Relaxed surfaces of Y2SbS (Pnma)

Miller indices refer to the conventional cell with roughly a = 7.0 Å, b = 4.2 Å, c = 13.8 Å. A slab's termination, or an adsorbate's site, needn't be the most stable one. Unless it was free, the lattice is the bulk crystal's, which may come from another functional.

A (101) slab with Sb2 beyond the crystal's formula (6 S, 8 Sb and 12 Y atoms), relaxed in PBEsol:
26
Lattice="4.15 0 0 0 15.5336 0 0 0 25.5597" pbc="T T F"
S 3.112 2.351 7.631
Y 1.037 3.873 8.123
Sb 3.112 6.159 8.209
Y 1.037 8.106 9.127
Sb 1.037 14.364 9.42
Y 3.112 0.948 9.871
Sb 3.112 10.202 9.98
Sb 1.037 3.1 11.095
Y 3.112 5.47 11.221
Y 3.112 13.101 11.236
S 1.037 7.175 11.643
Y 1.037 9.898 12.19
S 3.112 15.486 12.604
S 1.037 12.393 12.956
Y 3.112 2.447 13.369
S 3.112 5.171 13.916
Y 1.037 6.875 14.339
Y 1.037 14.778 14.324
Sb 3.112 9.245 14.465
Sb 1.037 2.143 15.58
Y 1.037 11.397 15.689
Sb 3.112 13.515 16.14
Y 3.112 4.239 16.433
Sb 1.037 6.186 17.351
Y 3.112 8.472 17.437
S 1.037 9.994 17.929

A (101) slab with SSb3 beyond the crystal's formula (14 S, 16 Sb and 26 Y atoms), relaxed in PBEsol:
56
Lattice="8.2999 0 0 0 15.5336 0 0 0 27.5503" pbc="T T F"
S 5.204 9.563 7.772
S 3.12 2.282 8.633
S 7.253 2.286 8.633
Y 1.038 3.811 9.119
Y 5.185 3.834 9.124
Sb 3.079 6.061 9.215
Sb 7.294 6.06 9.205
Y 5.188 11.535 9.263
Y 5.187 8.072 9.846
Y 1.034 8.026 10.074
Sb 1.03 14.345 10.439
Sb 5.189 14.332 10.36
Y 3.089 0.943 10.884
Y 7.284 0.946 10.881
Sb 3.068 10.249 10.975
Sb 7.309 10.253 10.984
Sb 1.04 3.085 12.106
Sb 5.179 3.073 12.093
Y 3.127 5.468 12.238
Y 7.249 5.47 12.222
Y 3.083 13.109 12.287
Y 7.292 13.094 12.289
S 1.034 7.19 12.608
S 5.189 7.186 12.594
Y 1.044 9.868 13.204
Y 5.183 9.863 13.16
S 3.13 15.494 13.587
S 7.247 15.496 13.572
S 1.053 12.382 13.979
S 5.17 12.385 13.963
Y 7.256 2.477 14.346
Y 3.117 2.482 14.39
S 7.266 5.155 14.943
S 3.111 5.159 14.956
Y 1.051 6.876 15.328
Y 5.173 6.877 15.312
Y 1.008 14.785 15.262
Y 5.217 14.769 15.263
Sb 7.26 9.26 15.445
Sb 3.121 9.272 15.458
Sb 0.991 2.092 16.566
Sb 5.232 2.096 16.575
Y 1.016 11.399 16.669
Y 5.211 11.402 16.666
Sb 7.27 13.534 17.111
Sb 3.111 13.547 17.19
Y 7.266 4.32 17.477
Y 3.113 4.273 17.704
Y 3.112 0.81 18.288
Sb 1.006 6.285 18.346
Sb 5.221 6.285 18.336
Y 3.115 8.511 18.427
Y 7.262 8.534 18.431
S 1.047 10.059 18.917
S 5.18 10.063 18.917
S 3.096 2.782 19.778

A (101) slab with Sb4Y2 beyond the crystal's formula (12 S, 16 Sb and 26 Y atoms), relaxed in PBEsol:
54
Lattice="8.2999 0 0 0 15.5336 0 0 0 25.5597" pbc="T T F"
S 3.11 2.319 7.657
S 7.262 2.321 7.654
Y 5.187 3.85 8.19
Y 1.035 3.859 8.168
Sb 3.112 6.115 8.168
Sb 7.26 6.112 8.178
Y 5.19 11.687 8.452
Y 1.035 7.99 9.109
Y 5.189 7.972 9.161
Sb 1.029 14.354 9.448
Sb 5.193 14.358 9.381
Y 3.07 0.977 9.91
Y 7.303 0.986 9.917
Sb 3.076 10.255 9.876
Sb 7.296 10.264 9.889
Sb 1.038 3.094 11.138
Sb 5.186 3.075 11.138
Y 3.117 5.468 11.239
Y 7.258 5.472 11.258
Y 3.058 13.113 11.318
Y 7.311 13.102 11.343
S 1.04 7.195 11.62
S 5.185 7.203 11.655
Y 1.034 9.867 12.162
Y 5.185 9.895 12.169
S 3.136 15.491 12.572
S 7.24 15.525 12.554
S 1.06 12.353 13.006
S 5.164 12.388 12.987
Y 3.115 2.451 13.391
Y 7.266 2.478 13.398
S 3.115 5.142 13.904
S 7.26 5.15 13.939
Y 0.989 14.777 14.217
Y 5.242 14.766 14.242
Y 1.042 6.874 14.302
Y 5.183 6.878 14.321
Sb 3.114 9.27 14.422
Sb 7.262 9.251 14.421
Y 0.997 11.359 15.643
Y 5.23 11.368 15.649
Sb 1.004 2.081 15.671
Sb 5.224 2.09 15.684
Sb 7.271 13.525 16.112
Sb 3.107 13.521 16.178
Y 3.111 4.373 16.399
Y 7.265 4.355 16.451
Y 3.109 0.658 17.108
Sb 1.04 6.233 17.381
Sb 5.188 6.23 17.391
Y 3.113 8.495 17.37
Y 7.265 8.486 17.391
S 1.038 10.024 17.906
S 5.19 10.026 17.902

A (101) slab with Sb2 beyond the crystal's formula (20 S, 22 Sb and 40 Y atoms), relaxed in PBEsol:
82
Lattice="8.2999 0 0 0 15.5336 0 0 0 31.8336" pbc="T T F"
S 3.119 2.311 7.718
S 7.255 2.31 7.718
Y 1.036 3.861 8.212
Y 5.188 3.907 8.172
Sb 3.102 6.138 8.219
Sb 7.272 6.134 8.227
Y 1.036 8.094 9.14
Y 5.188 8.08 9.136
Sb 5.187 14.381 9.399
Sb 3.123 10.269 9.934
Sb 7.252 10.268 9.934
Y 3.252 1.073 9.996
Y 7.123 1.073 9.998
Sb 1.036 3.036 11.147
Sb 5.189 3.136 11.174
Y 3.098 5.488 11.269
Y 7.277 5.484 11.284
Y 3.231 13.046 11.296
Y 7.141 13.047 11.295
S 1.036 7.194 11.641
S 5.189 7.17 11.632
Y 5.186 9.829 12.143
Y 1.038 9.884 12.113
S 3.06 15.464 12.543
S 7.314 15.461 12.547
S 1.035 12.451 12.855
S 5.187 12.4 12.96
Y 3.101 2.441 13.421
Y 7.276 2.439 13.43
S 3.109 5.138 13.92
S 7.267 5.127 13.949
Y 5.179 14.807 14.217
Y 1.035 6.881 14.35
Y 5.19 6.874 14.348
Y 1.045 14.798 14.259
Sb 3.11 9.199 14.421
Sb 7.265 9.202 14.421
Y 5.184 11.234 15.404
Y 1.041 11.258 15.363
Sb 5.18 2.043 15.653
Sb 1.046 2.052 15.666
Sb 3.12 13.491 16.181
Sb 7.254 13.482 16.168
Y 3.116 4.299 16.43
Y 7.258 4.275 16.47
Sb 1.035 6.331 17.413
Sb 5.19 6.335 17.413
Y 3.11 8.659 17.486
Y 7.265 8.653 17.484
Y 3.121 0.727 17.617
Y 7.255 0.736 17.575
S 1.033 10.406 17.885
S 5.191 10.396 17.913
Y 1.024 13.095 18.404
Y 5.199 13.092 18.413
S 3.113 3.134 18.873
S 7.265 3.082 18.978
S 0.986 0.072 19.287
S 5.24 0.069 19.29
Y 3.114 5.705 19.691
Y 7.262 5.65 19.72
S 7.264 8.34 20.193
S 3.111 8.364 20.201
Y 1.159 2.487 20.539
Y 5.069 2.488 20.537
Y 1.023 10.05 20.55
Y 5.202 10.046 20.565
Sb 3.111 12.398 20.66
Sb 7.264 12.497 20.687
Y 1.177 14.461 21.836
Y 5.048 14.46 21.837
Sb 1.048 5.266 21.9
Sb 5.177 5.265 21.899
Sb 3.113 1.152 22.434
Y 7.264 7.439 22.694
Y 3.112 7.453 22.697
Sb 1.028 9.399 23.606
Sb 5.198 9.396 23.615
Y 7.264 11.673 23.622
Y 3.112 11.627 23.662
S 1.045 13.224 24.116
S 5.181 13.222 24.116

A (101) slab (8 S, 8 Sb and 16 Y atoms), relaxed in PBEsol:
32
Lattice="4.15 0 0 0 15.5336 0 0 0 28.1452" pbc="T T F"
S 3.112 0.171 7.71
Y 3.112 2.596 8.623
S 3.112 5.247 8.936
Y 1.037 15.062 9.264
Sb 3.112 9.141 9.468
Y 1.037 6.938 9.616
Y 1.037 11.074 10.362
Sb 1.037 2.193 10.74
Sb 3.112 13.446 10.986
Y 3.112 4.386 11.568
Y 3.112 0.774 12.58
Sb 1.037 6.34 12.605
Y 3.112 8.648 12.571
S 1.037 10.407 12.889
Y 1.037 13.113 13.256
S 3.112 3.129 13.961
S 1.037 0.06 14.184
Y 3.112 5.609 14.89
S 3.112 8.315 15.257
Sb 3.112 12.382 15.54
Y 1.037 2.414 15.565
Y 1.037 10.074 15.575
Y 1.037 14.336 16.578
Sb 1.037 5.276 17.159
Sb 3.112 0.995 17.405
Y 3.112 7.648 17.783
Y 3.112 11.784 18.529
Sb 1.037 9.581 18.678
Y 3.112 3.66 18.881
S 1.037 13.475 19.209
Y 1.037 0.592 19.522
S 1.037 3.017 20.435

A (101) slab with S3Sb beyond the crystal's formula (16 S, 14 Sb and 26 Y atoms), relaxed in PBEsol:
56
Lattice="8.2999 0 0 0 15.5336 0 0 0 27.3008" pbc="T T F"
Sb 7.264 10.601 7.687
Sb 1.013 3.374 8.852
Sb 5.212 3.37 8.855
Y 3.116 5.509 9.07
Y 7.259 5.595 9.083
Y 7.261 13.02 9.337
S 1.088 7.262 9.353
S 5.137 7.26 9.374
Y 0.868 9.863 9.788
Y 5.361 9.859 9.79
S 3.109 15.398 10.501
S 7.264 15.392 10.463
S 1.089 12.368 10.674
S 5.134 12.367 10.671
Y 3.109 2.446 10.835
Y 7.266 2.502 10.858
S 3.114 5.169 11.691
S 7.263 5.215 11.695
Y 1.093 14.748 12.006
Y 5.13 14.744 12.001
Y 1.071 6.923 12.077
Y 5.157 6.921 12.115
Sb 3.115 9.26 12.085
Sb 7.262 9.221 12.164
Y 1.042 11.266 13.138
Y 5.184 11.276 13.139
Sb 5.193 2.107 13.233
Sb 1.033 2.095 13.256
Sb 7.267 13.438 14.044
Sb 3.107 13.427 14.068
Y 3.116 4.258 14.162
Y 7.258 4.267 14.163
Sb 1.038 6.312 15.137
Sb 5.185 6.274 15.216
Y 3.143 8.613 15.186
Y 7.229 8.61 15.224
Y 3.17 0.79 15.3
Y 7.207 0.786 15.295
S 1.037 10.318 15.606
S 5.186 10.365 15.61
Y 1.034 13.032 16.443
Y 5.191 13.087 16.466
S 3.166 3.167 16.63
S 7.211 3.165 16.627
S 1.036 0.142 16.837
S 5.191 0.136 16.8
Y 2.939 5.674 17.511
Y 7.432 5.67 17.513
S 3.163 8.274 17.927
S 7.212 8.271 17.948
Y 1.039 2.513 17.964
Y 1.041 9.939 18.218
Y 5.184 10.024 18.231
Sb 3.088 12.163 18.445
Sb 7.287 12.159 18.449
Sb 1.036 4.933 19.614

A (101) slab with Sb2Y2 beyond the crystal's formula (14 S, 16 Sb and 30 Y atoms), relaxed in PBEsol:
60
Lattice="8.2999 0 0 0 15.5336 0 0 0 28.1452" pbc="T T F"
S 7.266 0.111 7.746
Y 7.271 2.575 8.666
S 7.264 5.24 8.941
S 3.11 5.399 8.973
Sb 7.264 9.177 9.447
Sb 3.11 9.183 9.461
Y 0.813 14.975 9.524
Y 5.415 14.978 9.524
Y 1.043 6.958 9.571
Y 5.181 6.96 9.551
Y 1.047 11.073 10.389
Y 5.177 11.067 10.384
Sb 1.04 2.125 10.701
Sb 5.186 2.133 10.683
Sb 3.116 13.49 10.91
Sb 7.261 13.375 11.185
Y 3.109 4.318 11.357
Y 7.263 4.347 11.546
Sb 5.174 6.326 12.526
Y 3.129 0.776 12.57
Sb 1.052 6.306 12.568
Y 7.268 8.647 12.57
Y 3.107 8.651 12.576
Y 7.247 0.758 12.661
S 1.034 10.405 12.909
S 5.191 10.406 12.899
Y 1.11 13.089 13.316
Y 5.117 13.107 13.327
S 3.145 3.149 13.873
S 7.229 3.136 13.946
S 1.071 0.053 14.199
S 5.155 0.039 14.272
Y 3.183 5.615 14.818
Y 7.19 5.633 14.829
S 3.109 8.316 15.246
S 7.266 8.317 15.237
Y 1.052 2.431 15.485
Y 5.171 2.413 15.575
Y 1.032 10.075 15.575
Y 5.193 10.071 15.57
Sb 3.126 12.396 15.62
Sb 7.248 12.416 15.578
Y 1.037 14.375 16.599
Y 5.191 14.404 16.788
Sb 1.038 5.347 16.96
Sb 5.184 5.232 17.235
Sb 7.26 1.063 17.445
Sb 3.114 1.055 17.462
Y 7.253 7.649 17.756
Y 3.123 7.655 17.761
Y 2.885 3.744 18.621
Y 7.487 3.747 18.621
Y 3.119 11.762 18.595
Y 7.257 11.764 18.574
Sb 1.036 9.545 18.698
Sb 5.19 9.539 18.684
S 5.19 13.323 19.172
S 1.036 13.482 19.204
Y 1.029 0.614 19.479
S 1.034 3.078 20.4

A (101) slab with S2 beyond the crystal's formula (18 S, 16 Sb and 32 Y atoms), relaxed in PBEsol:
66
Lattice="8.2999 0 0 0 15.5336 0 0 0 28.1452" pbc="T T F"
S 3.196 0.218 7.66
S 7.177 0.222 7.658
S 1.037 12.468 7.915
Y 3.052 2.594 8.571
Y 7.322 2.6 8.572
S 3.113 5.24 8.944
S 7.265 5.24 8.949
Y 1.034 14.738 8.952
Y 5.189 15.034 9.23
Sb 3.137 9.104 9.488
Sb 7.239 9.101 9.514
Y 1.04 6.938 9.597
Y 5.186 6.919 9.605
Y 1.039 11.18 10.071
Y 5.187 11.082 10.367
Sb 1.033 2.113 10.702
Sb 5.191 2.184 10.676
Sb 3.154 13.488 11.046
Sb 7.219 13.498 11.044
Y 3.091 4.335 11.547
Y 7.283 4.344 11.563
Y 3.116 0.772 12.571
Y 7.255 0.79 12.599
Sb 1.035 6.33 12.586
Sb 5.192 6.318 12.587
Y 7.271 8.649 12.592
Y 3.107 8.659 12.571
S 1.037 10.402 12.827
S 5.19 10.407 12.891
Y 1.033 13.089 13.223
Y 5.19 13.114 13.307
S 3.123 3.107 13.95
S 7.255 3.142 13.978
S 1.045 0.047 14.167
S 5.177 0.081 14.195
Y 3.11 5.608 14.838
Y 7.266 5.633 14.923
S 3.11 8.315 15.254
S 7.263 8.32 15.318
Y 1.045 2.398 15.546
Y 5.184 2.417 15.575
Y 1.029 10.073 15.553
Y 5.193 10.063 15.574
Sb 3.108 12.404 15.558
Sb 7.265 12.392 15.559
Y 1.017 14.378 16.582
Y 5.209 14.387 16.598
Sb 1.08 5.224 17.102
Sb 5.146 5.234 17.099
Sb 7.267 1.075 17.443
Sb 3.109 1.004 17.47
Y 3.113 7.64 17.778
Y 7.261 7.542 18.074
Y 3.114 11.803 18.54
Y 7.259 11.784 18.548
Sb 1.061 9.621 18.632
Sb 5.163 9.618 18.657
Y 3.111 3.688 18.915
Y 7.266 3.984 19.194
S 1.035 13.482 19.196
S 5.187 13.482 19.202
Y 0.977 0.589 19.574
Y 5.248 0.594 19.574
S 7.263 6.254 20.23
S 1.123 2.966 20.487
S 5.104 2.971 20.485

A (101) slab with Sb6Y4 beyond the crystal's formula (18 S, 24 Sb and 40 Y atoms), relaxed in PBEsol:
82
Lattice="8.2999 0 0 0 15.5336 0 0 0 31.8336" pbc="T T F"
S 7.262 2.356 7.578
Sb 3.112 5.998 8.172
Sb 7.263 6.168 8.241
Y 0.887 3.965 8.251
Y 5.338 3.966 8.25
Y 1.078 8.062 9.152
Y 5.147 8.061 9.153
Sb 1.065 14.462 9.382
Sb 5.16 14.462 9.381
Y 7.262 0.999 9.886
Sb 3.113 10.212 9.916
Sb 7.262 10.176 9.916
Y 3.113 0.952 10.121
Sb 1.033 3.093 11.146
Sb 5.191 3.094 11.146
Y 7.262 13.114 11.098
Y 3.113 13.09 11.153
Y 3.113 5.447 11.264
Y 7.262 5.504 11.322
S 1.065 7.183 11.649
S 5.16 7.182 11.649
Y 1.032 9.869 12.107
Y 5.192 9.866 12.109
S 3.112 15.467 12.627
S 7.263 15.477 12.58
S 1.019 12.43 12.87
S 5.206 12.428 12.876
Y 3.114 2.468 13.423
Y 7.261 2.454 13.41
S 3.112 5.14 13.95
S 7.263 5.128 13.968
Y 1.023 14.78 14.219
Y 5.202 14.781 14.213
Y 1.036 6.878 14.35
Y 5.188 6.879 14.352
Sb 3.114 9.203 14.412
Sb 7.261 9.198 14.413
Y 1.038 11.248 15.354
Y 5.186 11.253 15.361
Sb 1.035 2.05 15.648
Sb 5.19 2.043 15.655
Sb 3.11 13.491 16.178
Sb 7.265 13.483 16.185
Y 3.114 4.281 16.472
Y 7.262 4.285 16.48
Sb 1.039 6.336 17.421
Sb 5.186 6.331 17.422
Y 3.112 8.655 17.481
Y 7.264 8.655 17.484
Y 3.098 0.753 17.62
Y 7.277 0.753 17.615
S 1.037 10.406 17.865
S 5.188 10.393 17.884
Y 1.039 13.08 18.423
Y 5.186 13.066 18.41
S 3.094 3.106 18.958
S 7.281 3.104 18.964
S 5.188 0.067 19.207
S 1.037 0.056 19.254
Y 3.107 5.667 19.724
Y 7.268 5.664 19.727
S 3.14 8.352 20.185
S 7.235 8.35 20.185
Y 1.038 10.03 20.512
Y 5.187 10.087 20.569
Y 1.038 2.42 20.736
Y 5.187 2.443 20.681
Sb 3.109 12.44 20.688
Sb 7.267 12.44 20.687
Y 5.187 14.582 21.713
Sb 5.187 5.321 21.917
Sb 1.038 5.358 21.918
Y 1.038 14.535 21.948
Sb 3.14 1.072 22.452
Sb 7.235 1.072 22.452
Y 3.152 7.472 22.68
Y 7.222 7.472 22.681
Sb 1.037 9.366 23.593
Y 2.962 11.568 23.583
Y 7.413 11.568 23.583
Sb 5.188 9.535 23.662
S 1.037 13.178 24.255
